Relaxed structures: amorphous W51B37Ir12

A learned potential made each cell by melting and quenching, and DFT then relaxed it at 0 K.

A cell of the glass, with its volume free (B36Ir12W50), relaxed in r2SCAN:
98
Lattice="10.6413 0 0 0 10.6413 0 0 0 10.6413" pbc="T T T"
B 6.873 5.923 0.119
W 3.447 9.519 0.176
B 8.847 2.492 0.345
W 7.583 9.578 0.328
W 4.082 4.483 0.398
W 9.927 0.456 0.648
B 5.73 3.13 0.633
B 10.047 8.786 0.765
Ir 1.751 3.115 0.854
W 9.875 4.598 0.913
W 4.167 1.461 1.029
W 6.962 1.463 1.194
W 8.445 7.147 1.266
B 5.462 10.191 1.258
W 5.488 7.465 1.371
W 7.17 4.572 1.734
W 1.555 8.455 1.766
W 1.788 0.575 1.9
W 1.963 5.617 1.926
B 8.432 0.148 2.416
B 10.46 6.472 2.363
Ir 8.973 2.507 2.52
B 0.409 2.251 2.593
B 2.976 3.486 2.647
B 5.448 0.688 2.821
B 3.9 4.935 2.831
B 5.513 5.512 2.905
B 8.92 5.601 2.876
W 6.833 9.269 2.891
W 5.244 3.204 2.985
W 9.657 8.854 3
B 3.441 1.723 3.081
W 3.994 9.651 3.102
Ir 3.933 6.997 3.537
W 0.075 4.39 3.584
W 7.175 6.8 3.739
W 10.016 0.627 4.034
W 1.3 7.196 4.039
Ir 1.479 9.838 4.076
Ir 7.237 1.21 4.163
W 1.772 2.18 4.38
W 7.791 4.247 4.356
Ir 2.612 4.764 4.64
B 9.08 2.553 4.659
B 5.876 10.251 4.672
Ir 4.496 1.337 4.916
W 9.525 6.678 5.046
B 5.835 2.954 5.142
W 5.26 5.267 5.23
W 5.638 8.174 5.437
W 8.113 9.284 5.405
B 0.819 5.557 5.599
Ir 3.008 8.448 5.667
B 4.537 10.004 5.832
B 0.735 0.67 5.875
W 9.767 3.963 6.241
B 1.343 7.282 6.245
W 0.044 9.13 6.324
W 9.212 1.311 6.492
W 2.789 0.334 6.728
B 1.616 4.392 6.654
W 7.549 6.072 6.72
W 3.794 3.19 6.845
W 6.456 0.234 6.862
Ir 6.783 3.462 6.901
Ir 1.166 2.427 7.123
W 3.176 6.069 7.081
B 5.384 6.739 7.067
B 8.974 7.79 7.079
B 5.304 4.926 7.457
B 8.738 10.019 7.487
W 0.017 6.319 7.652
W 4.42 8.789 7.924
B 8.541 2.888 7.961
B 9.055 4.579 8.191
W 7.072 8.571 8.159
W 1.794 8.535 8.404
W 0.418 0.27 8.506
B 4.18 4.409 8.749
B 3.075 10.408 8.792
B 2.007 6.511 8.903
W 1.938 4.431 9.043
W 8.126 0.935 9.119
Ir 5.443 2.571 9.113
W 2.823 1.9 9.238
W 5.395 6.307 9.194
W 9.646 8.804 9.162
W 8.474 6.388 9.258
W 10.326 2.785 9.4
B 10.353 4.989 9.44
W 5.456 0.097 9.551
W 7.571 3.856 9.782
B 5.457 8.503 9.959
B 6.903 7.595 10.266
B 1.076 1.325 10.447
B 0.913 9.347 10.426
W 0.386 6.876 10.485
Ir 3.068 6.911 10.619

A cell of the glass, with its volume free (B38Ir12W52), relaxed in r2SCAN:
102
Lattice="10.7901 0 0 0 10.7901 0 0 0 10.7901" pbc="T T T"
W 8.666 2.621 0.305
B 2.926 4.301 0.286
W 9.943 7.65 0.42
W 5.707 6.57 0.542
W 0.712 3.54 0.705
W 1.036 9.806 0.719
Ir 3.585 10.378 0.781
Ir 6.088 3.01 0.867
W 3.047 7.565 1.001
W 3.442 2.355 1.074
B 9.524 4.672 1.099
B 7.816 6.944 1.079
B 0.371 5.756 1.204
B 4.502 4.525 1.268
W 7.345 9.187 1.284
B 8.032 0.626 1.726
W 5.732 0.653 1.965
Ir 9.973 1.593 2.219
W 7.568 4.865 2.286
W 9.786 9.923 2.332
W 2.36 5.063 2.353
B 2.586 9.176 2.394
B 6.689 7.338 2.513
W 0.882 7.484 2.78
Ir 4.953 5.952 2.92
W 4.872 8.727 2.857
Ir 1.5 2.506 2.96
Ir 8.799 7.417 2.979
W 3.085 0.498 3.128
B 1.137 9.717 3.121
W 10.392 4.995 3.153
W 7.444 2.25 3.422
W 4.477 3.197 3.468
B 3.076 7.038 3.502
W 7.273 9.674 3.825
B 8.482 4.072 4.27
B 8.431 5.786 4.258
B 3.506 5.221 4.43
B 10.243 6.758 4.503
W 0.794 0.501 4.636
W 5.246 0.527 4.707
W 10.054 2.569 4.657
W 10.395 8.961 4.747
W 2.737 9.088 4.717
B 3.087 2.081 4.877
W 6.336 4.687 4.907
W 1.688 3.967 4.984
W 7.018 7.316 5.169
B 5.373 9.062 5.243
W 8.713 0.398 5.302
B 6.037 2.486 5.342
W 1.651 6.561 5.365
B 2.955 0.469 5.486
W 4.417 6.992 5.481
W 9.77 5.114 6.019
B 8.345 9.051 5.956
B 6.733 10.012 6.049
B 10.455 7.209 6.185
W 8.125 3.1 6.465
W 3.874 4.224 6.509
B 0.029 3.231 6.665
W 1.909 1.965 6.82
B 9.831 9.615 6.829
B 5.893 3.442 6.893
B 2.823 8.262 6.892
W 1.301 9.886 6.907
Ir 4.078 10.331 7.068
W 6.193 1.24 7.295
W 10.224 1.158 7.361
W 6.457 5.623 7.448
W 8.7 7.327 7.512
Ir 5.931 8.322 7.49
Ir 1.283 4.721 7.591
W 3.448 6.428 7.864
B 8.547 4.983 7.958
Ir 0.803 7.357 7.986
W 8.016 10.179 7.951
B 4.694 2.884 8.181
B 8.203 1.674 8.257
B 2.829 0.579 8.419
B 5.789 10.191 8.646
B 10.175 5.727 8.674
W 9.923 3.41 8.816
B 1.273 0.143 8.858
W 6.886 3.319 9.005
B 5.459 6.863 9.065
W 10.341 9.49 9.149
W 2.539 2.936 9.234
W 2.678 8.997 9.183
B 9.2 0.872 9.451
W 4.7 1.211 9.631
W 4.701 4.699 9.735
W 7.711 8.18 9.774
B 3.918 6.989 9.906
B 2.446 0.703 10.142
W 1.699 5.836 10.103
W 8.155 5.495 10.165
B 1.086 8.014 10.243
Ir 5.183 8.914 10.198
W 7.117 0.463 10.323
Ir 0.283 1.264 10.286
B 10.324 5.314 10.454

A cell of the glass, with its volume free (B36Ir12W50), relaxed in r2SCAN:
98
Lattice="10.6177 0 0 0 10.6177 0 0 0 10.6177" pbc="T T T"
W 0.747 10.411 0.075
W 2.644 2.315 0.213
B 7.724 3.187 0.242
B 7.044 7.472 0.159
W 0.753 4.177 0.449
B 0.39 2 0.472
W 4.532 8.427 0.453
W 8.008 5.458 0.744
W 9.297 8 0.724
W 6.988 9.702 0.722
B 9.111 10.325 0.701
B 4.572 3.62 0.814
B 4.882 0.16 0.853
Ir 5.156 5.777 1.092
B 10.177 5.853 1.394
W 1.333 7.339 1.401
B 9.942 0.982 1.534
W 2.782 10.063 1.708
Ir 9.31 3.042 1.825
Ir 2.89 4.858 1.846
W 6.529 3.544 2.128
W 4.339 1.865 2.243
W 7.632 1.019 2.26
W 6.651 7.459 2.386
W 10.426 9.602 2.543
W 1.298 1.781 2.607
W 3.729 7.468 2.884
B 7.457 5.457 3.118
W 5.327 10.019 3.124
W 0.468 4.628 3.249
W 9.33 6.774 3.161
B 1.85 8.7 3.157
B 8.829 4.505 3.407
B 3.157 0.464 3.73
B 6.178 1.803 3.697
B 2.495 5.635 3.743
W 5.249 5.393 3.803
W 7.946 9.287 3.804
B 5.131 3.164 3.873
Ir 9.568 1.091 4.155
W 2.918 3.472 4.167
B 9.478 3.271 4.438
B 5.41 7.808 4.384
W 1.123 7.225 4.528
Ir 1.276 10.218 4.619
W 7.218 3.695 4.805
B 2.272 1.462 4.955
B 9.445 7.992 5.045
B 9.745 9.808 5.112
W 4.497 1.379 5.194
W 7.465 6.644 5.18
W 3.647 9.118 5.194
B 1.625 4.945 5.279
B 6.021 9.371 5.29
W 7.145 0.795 5.482
B 4.724 3.772 5.461
W 9.916 5.275 5.647
W 3.582 6.199 5.621
W 0.634 2.832 5.76
B 2.22 7.867 6.299
B 9.047 7.185 6.616
W 7.973 9.076 6.64
B 8.01 4.893 6.74
W 8.688 2.735 6.783
W 5.581 7.599 6.766
W 0.235 8.628 6.808
W 5.823 4.986 6.914
W 9.902 0.525 6.958
Ir 2.346 0.721 6.961
W 2.976 3.536 7.003
Ir 5.722 2.442 7.29
W 5.023 10.324 7.273
W 1.644 5.955 7.356
B 10.197 6.568 7.602
B 3.967 5.945 7.891
W 3.311 8.231 8.13
Ir 7.345 0.657 8.212
B 3.89 1.723 8.264
W 10.09 4.392 8.387
B 0.804 10.207 8.432
W 0.863 1.993 8.777
Ir 7.538 4.115 8.86
W 8.415 6.839 8.872
W 6.561 8.752 8.912
B 1.954 4.185 9.057
Ir 9.166 9.624 9.143
Ir 4.225 3.919 9.224
W 5.751 6.274 9.264
W 0.618 7.846 9.303
Ir 3.389 0.053 9.538
B 1.005 5.647 9.465
B 5.455 10.366 9.821
W 9.054 1.686 9.934
W 3.023 6.287 10.036
W 5.865 1.908 10.294
B 10.129 6.038 10.301
B 2.425 8.647 10.339
B 6.128 4.202 10.528

A cell of the glass, with its volume free (B38Ir12W52), relaxed in r2SCAN:
102
Lattice="10.8105 0 0 0 10.8105 0 0 0 10.8105" pbc="T T T"
W 4.984 2.869 0.097
W 8.204 2.379 0.178
W 2.112 1.672 0.262
Ir 6.269 5.817 0.413
Ir 2.146 9.189 0.659
W 9.088 5.192 0.766
W 10.34 0.99 1.197
Ir 2.61 4.121 1.212
W 1.159 6.613 1.254
W 4.867 8.697 1.405
B 6.608 1.624 1.502
Ir 7.919 7.778 1.598
B 3.676 2.423 1.697
B 1.418 0.061 1.792
W 4.718 0.568 1.849
W 8.027 10.582 1.769
W 4.07 6.1 1.918
W 0.068 3.71 2.019
Ir 6.975 3.734 2.125
B 2.858 7.908 2.234
W 10.67 9.178 2.372
B 6.073 7.025 2.544
W 2.031 1.863 2.995
B 8.746 4.668 2.955
W 10.067 6.642 3.036
B 0.457 0.286 3.314
W 9.057 2.307 3.274
W 4.655 3.368 3.418
W 2.393 9.788 3.438
B 4.561 9.802 3.439
B 5.551 5.547 3.54
B 8.778 8.593 3.476
W 6.624 9.282 3.632
W 6.54 1.344 3.736
Ir 1.792 4.647 3.797
W 1.85 7.156 4.145
B 0.301 2.8 4.2
W 7.569 6.557 4.178
W 4.397 7.636 4.202
B 3.727 5.435 4.334
W 9.211 10.77 4.366
Ir 4.014 0.716 4.738
W 10.058 4.75 4.754
W 7.491 3.847 4.872
Ir 0.197 8.855 5.15
B 4.789 9.558 5.205
W 1.303 1.009 5.304
B 7.881 1.651 5.581
W 3.243 3.305 5.607
B 1.022 3.493 5.644
B 10.359 6.891 5.568
W 5.427 5.324 5.794
W 8.325 8.621 5.833
W 6.488 10.66 6.142
W 5.656 2.429 6.235
W 2.595 9.323 6.173
W 9.934 2.418 6.267
B 6.919 6.928 6.315
B 8.55 0.318 6.584
W 3.111 6.309 6.672
W 8.692 5.723 6.832
W 5.23 8.201 6.927
B 7.938 2.879 6.989
W 0.666 5.364 6.985
B 6.894 4.206 7.084
W 10.551 10.676 7.054
W 3.523 0.92 7.327
B 7.66 7.626 7.719
W 10.218 8.004 7.7
W 1.706 3.043 7.805
B 3.103 8.11 7.984
B 5.802 1.056 8.145
W 4.312 3.933 8.139
B 3.833 9.635 8.106
B 5.624 10.137 8.31
W 6.416 5.823 8.432
W 8.172 9.73 8.4
B 2.429 5.118 8.569
W 9.228 3.903 8.748
B 10.214 5.973 8.745
Ir 6.75 2.862 8.811
W 1.549 9.844 8.853
B 2.108 1.163 8.971
W 1.454 7.165 9.237
B 10.168 10.465 9.225
Ir 0.004 1.69 9.292
B 3.489 2.197 9.275
Ir 4.095 6.596 9.303
W 8.335 7.025 9.78
Ir 5.975 8.533 9.766
B 3.467 8.645 9.775
W 3.976 0.062 9.953
W 0.728 4.57 10.022
B 7.48 4.539 10.099
W 6.534 0.463 10.279
B 10.439 6.581 10.406
B 8.805 10.792 10.363
B 4.363 4.933 10.601
B 2.646 5.709 10.597
W 10.168 8.844 10.651
B 7.809 9.218 10.7
B 10.249 3.044 10.807

A cell of the glass, with its volume free (B36Ir12W50), relaxed in r2SCAN:
98
Lattice="10.6469 0 0 0 10.6469 0 0 0 10.6469" pbc="T T T"
W 10.366 7.142 0.048
B 6.422 0.402 0.112
W 5.968 4.191 0.073
B 7.02 2.056 0.327
W 9.253 2.949 0.302
B 2.624 4.815 0.372
W 2.34 8.348 0.37
B 9.246 9.218 0.376
Ir 2.297 0.741 0.616
B 1.588 6.121 0.675
Ir 4.885 1.856 0.957
W 6.497 9.061 1.24
W 8.28 0.468 1.434
B 3.66 3.834 1.446
B 4.277 8.459 1.463
W 9.183 5.455 1.713
Ir 6.567 6.202 1.744
W 1.112 4.088 1.762
W 3.565 6.128 1.866
W 0.415 9.578 1.997
Ir 0.292 1.689 2.31
Ir 7.536 3.12 2.275
W 8.808 8.035 2.379
B 2.898 8.291 2.536
W 4.146 10.419 2.595
B 9.627 3.421 2.804
W 0.95 6.928 2.756
B 1.98 0.383 2.88
Ir 3.024 2.356 2.978
W 5.232 3.897 3.118
W 6.005 1.375 3.524
B 2.351 4.43 3.552
B 5.057 5.924 3.592
W 4.922 8.019 3.592
W 7.137 9.703 3.787
B 9.399 9.789 3.833
W 8.959 1.387 3.919
B 9.615 6.432 3.881
B 0.053 8.681 4.088
W 7.268 6.469 4.229
W 0.224 4.528 4.415
W 2.332 9.158 4.473
Ir 2.952 6.105 4.659
W 7.965 3.932 4.787
W 1.208 1.392 4.873
B 5.11 9.972 4.858
Ir 3.814 0.913 5.21
B 5.828 2.825 5.207
B 8.583 10.449 5.441
B 9.198 5.814 5.522
W 8.853 8.155 5.458
W 2.916 3.455 5.637
W 5.315 4.968 5.622
W 0.559 7.021 5.564
B 4.191 8.397 5.669
W 6.62 0.792 6.146
Ir 6.315 8.598 6.096
B 0.667 3.13 6.156
W 0.156 9.989 6.194
B 2.324 10.501 6.419
W 9.439 1.724 6.457
B 4.863 2.535 6.69
B 3.538 5.848 6.852
Ir 9.597 4.203 6.964
W 7.332 5.958 6.975
W 2.505 7.947 7.048
B 8.094 9.918 7.068
W 1.506 5.041 7.19
W 7.067 3.21 7.25
W 4.33 10.004 7.468
B 7.828 8.106 7.696
B 0.481 8.295 7.668
B 3.476 2.476 7.815
W 5.061 7.177 7.814
W 9.658 6.658 7.902
B 10.393 0.613 8.137
W 1.229 2.257 8.111
W 4.651 4.423 8.191
B 1.016 6.832 8.536
Ir 8.23 1.056 8.743
W 9.505 9.25 8.74
W 1.727 10.028 8.71
W 6.54 9.62 8.842
B 3.205 1.025 8.863
W 5.442 1.707 8.909
B 3.511 8.437 9.034
B 6.321 5.734 9.099
W 2.882 6.144 9.317
Ir 8.396 4.827 9.36
B 7.452 2.93 9.505
W 0.483 4.685 9.734
W 3.153 3.086 9.983
W 7.775 7.353 10.037
W 4.346 10.122 10.321
W 10.395 0.614 10.397
W 5.092 7.263 10.392
B 0.408 9.201 10.408
B 0.861 2.545 10.479

A cell of the glass, with its volume free (B38Ir12W52), relaxed in r2SCAN:
102
Lattice="10.7909 0 0 0 10.7909 0 0 0 10.7909" pbc="T T T"
W 1.359 0.923 0.111
B 2.547 3.023 0.054
W 5.698 0.046 0.156
B 5.476 2.542 0.81
Ir 8.954 4.335 0.935
W 3.242 6.893 1.132
Ir 0.308 6.343 1.165
W 0.906 3.717 1.323
B 5.332 5.86 1.36
W 3.531 1.566 1.545
W 5.792 8.122 1.538
W 10.715 9.947 1.548
W 3.628 4.31 1.613
Ir 8.257 6.774 1.601
Ir 2.718 9.791 1.692
B 1.332 8.09 2.018
Ir 9.75 1.694 2.065
W 7.939 9.935 2.064
W 6.566 4.015 2.181
B 4.728 10.356 2.217
W 6.136 1.293 2.584
B 6.59 6.174 2.612
W 9.993 7.797 3.093
B 8.175 1.197 3.334
B 10.631 3.254 3.267
B 0.117 5.075 3.255
W 1.307 1.151 3.351
B 5.979 9.947 3.397
W 1.915 6.411 3.479
W 4.718 5.914 3.65
W 4.134 8.576 3.554
W 8.678 4.752 3.801
B 7.356 2.783 3.941
W 2.054 3.818 3.854
W 7.051 7.943 3.932
Ir 9.844 10.469 3.95
W 3.659 0.334 4.24
W 4.904 3.265 4.232
W 1.42 9.026 4.208
B 8.782 6.804 4.624
B 10.647 4.05 4.832
W 9.394 2.109 4.984
B 3.306 7.28 4.983
B 5.453 9.465 5.047
W 7.357 10.765 5.079
W 10.686 6.242 5.522
B 5.479 5.083 5.632
B 0.671 2.649 5.734
B 1.783 7.339 5.738
W 9.313 8.644 5.819
W 1.01 0.196 5.889
W 2.836 2.436 5.955
W 7.069 3.5 6.075
W 5.306 7.414 6.071
B 7.066 8.782 6.07
Ir 5.411 1.288 6.194
W 3.143 5.491 6.212
B 9.5 0.215 6.313
W 7.653 6.173 6.307
B 4.816 3.58 6.455
B 0.835 8.709 6.487
W 3.178 9.011 6.453
B 3.238 0.435 6.726
B 5.726 9.862 6.698
W 9.593 4.067 6.829
W 1.341 4.095 7.502
W 8.052 1.433 7.57
B 3.653 3.756 7.699
W 0.059 1.694 7.827
W 5.411 5.297 7.896
W 1.376 6.924 7.958
B 3.894 7.123 8.067
W 10.055 9.593 8.082
Ir 9.345 6.865 8.16
W 7.153 9.169 8.28
B 5.603 7.501 8.358
Ir 4.663 10.732 8.397
W 5.6 2.551 8.51
W 1.781 10.322 8.48
B 2.882 8.441 8.618
B 9.183 2.923 8.754
W 7.792 4.571 8.823
W 2.952 1.989 8.87
B 6.732 0.598 9.064
W 10.659 4.98 9.549
W 3.018 4.869 9.562
B 1.242 3.173 9.651
B 2.956 7.08 9.693
Ir 6.9 6.959 9.926
W 4.602 8.551 10.031
B 10.781 10.17 10.073
B 1.474 6.355 10.208
B 8.806 6.037 10.337
W 8.654 0.045 10.353
Ir 10.167 2.415 10.427
B 3.406 10.741 10.357
W 7.514 2.43 10.472
B 4.203 2.972 10.477
Ir 5.664 4.5 10.471
W 9.404 8.304 10.499
W 1.492 8.615 10.467
B 7.198 9.059 10.742
